Relaxed structures: In0.8125Ga0.1875As/Al0.625Ga0.375As0.5625Sb0.4375 on In0.375Ga0.625As(001)

Each layer is strained to the substrate's lattice, and an alloy is one quasirandom cell.

Bulk Al0.625Ga0.375As0.5625Sb0.4375, strained in its (001) plane (10 Al, 9 As, 6 Ga and 7 Sb atoms), relaxed in r2SCAN+rVV10:
32
Lattice="8.2222 0 0 0 8.2222 0 0 0 11.8358" pbc="T T T"
Al 4.104 4.105 0.523
Al 4.012 0.011 0.637
Al 8.216 3.99 0.649
Al 0.116 0.1 0.764
As 2.115 0.02 2.185
Sb 6.126 0.018 2.207
Sb 2.099 4.095 2.201
Sb 6.111 4.095 2.211
Ga 2.161 1.948 3.695
Al 2.159 6.293 3.676
Ga 6.048 2.05 3.815
Ga 6.068 6.174 3.792
Sb 0.03 2.026 5.225
As 4.064 2.024 5.232
Sb 0.029 6.202 5.228
As 4.07 6.203 5.233
Al 4.005 4.097 6.574
Ga 4.1 0.021 6.681
Al 0.137 4.113 6.784
Ga 8.218 0.003 6.855
As 2.1 0.013 8.161
As 6.114 0.015 8.157
As 2.135 4.09 8.178
Sb 6.123 4.093 8.156
Al 2.162 6.172 9.51
Al 2.083 2.039 9.588
Al 6.045 6.281 9.617
Ga 6.149 1.951 9.672
As 0.034 2.006 11.027
As 4.084 2.019 11.038
Sb 0.026 6.196 11.049
As 4.067 6.207 11.05

A superlattice of the two layers (15 Al, 36 As, 14 Ga, 19 In and 12 Sb atoms), relaxed in r2SCAN:
96
Lattice="8.2222 0 0 0 8.2222 0 0 0 36.3612" pbc="T T T"
Ga 4.112 4.148 0.687
In 4.134 8.188 0.728
In 8.217 4.138 0.868
In 8.175 8.2 0.961
As 2.2 4.124 2.223
As 6.023 4.21 2.285
As 2.118 8.22 2.365
As 6.074 8.116 2.476
In 2.13 2.104 3.864
In 6.099 2.106 3.86
In 2.111 6.127 3.882
Ga 6.092 6.108 3.874
As 8.117 6.14 5.275
As 0.003 2.063 5.354
As 4.2 6.061 5.448
As 4.115 2.156 5.534
In 8.208 4.123 6.922
In 8.202 8.195 6.913
Ga 4.128 4.127 6.956
In 4.126 8.2 6.955
As 2.149 4.124 8.397
As 6.075 4.11 8.42
As 6.166 0 8.542
As 2.054 8.215 8.517
In 2.103 2.101 10.066
In 6.128 2.098 10.066
In 2.101 6.126 10.061
In 6.126 6.123 10.06
As 8.215 2.08 11.599
As 8.221 6.136 11.574
As 4.131 2.161 11.744
As 4.118 6.063 11.716
In 8.197 8.204 13.136
Ga 4.143 4.131 13.22
In 8.192 4.124 13.199
In 4.129 8.208 13.197
As 2.146 4.112 14.629
As 2.031 0.001 14.705
As 6.084 4.202 14.761
As 6.185 8.121 14.793
In 2.061 2.079 16.242
In 2.05 6.145 16.243
In 6.165 2.046 16.263
Ga 6.16 6.17 16.267
As 4.19 6.188 17.746
As 4.102 2.035 17.845
As 8.135 6.16 17.771
As 0.011 2.048 17.864
Al 4.127 4.134 19.101
Al 8.197 4.125 19.167
Al 0.068 8.195 19.21
Al 4.055 8.2 19.174
As 2.088 8.19 20.638
Sb 2.082 4.139 20.713
Sb 6.145 8.212 20.75
Sb 6.126 4.115 20.771
Ga 2.126 1.933 22.14
Al 2.158 6.305 22.206
Ga 6.065 2.044 22.327
Ga 6.06 6.174 22.351
Sb 0.04 2.02 23.732
As 4.041 2.02 23.693
Sb 0.034 6.204 23.756
As 4.059 6.207 23.763
Al 4 4.084 25.07
Ga 4.094 0.036 25.178
Al 0.148 4.107 25.289
Ga 8.221 0.006 25.367
As 6.11 0.021 26.65
Sb 6.127 4.089 26.649
As 2.101 0.018 26.659
As 2.139 4.086 26.681
Al 2.161 6.177 28
Al 2.082 2.035 28.08
Al 6.047 6.285 28.106
Ga 6.15 1.947 28.166
As 0.04 1.99 29.516
As 4.081 2.015 29.514
Sb 0.031 6.21 29.546
As 4.064 6.215 29.529
Al 4.104 4.104 30.814
Al 0.003 3.982 30.944
Al 4.002 0.018 30.955
Al 0.135 0.108 31.119
Sb 6.109 0.028 32.513
Sb 2.104 4.09 32.489
Sb 6.115 4.087 32.475
As 2.143 0.044 32.557
Al 2.181 6.257 33.982
Ga 2.187 2.005 34.066
Ga 6.02 2.072 34.106
Ga 6.065 6.156 34.051
Sb 8.211 2.025 35.501
As 4.102 6.093 35.512
Sb 0.02 6.205 35.45
As 4.108 2.132 35.608
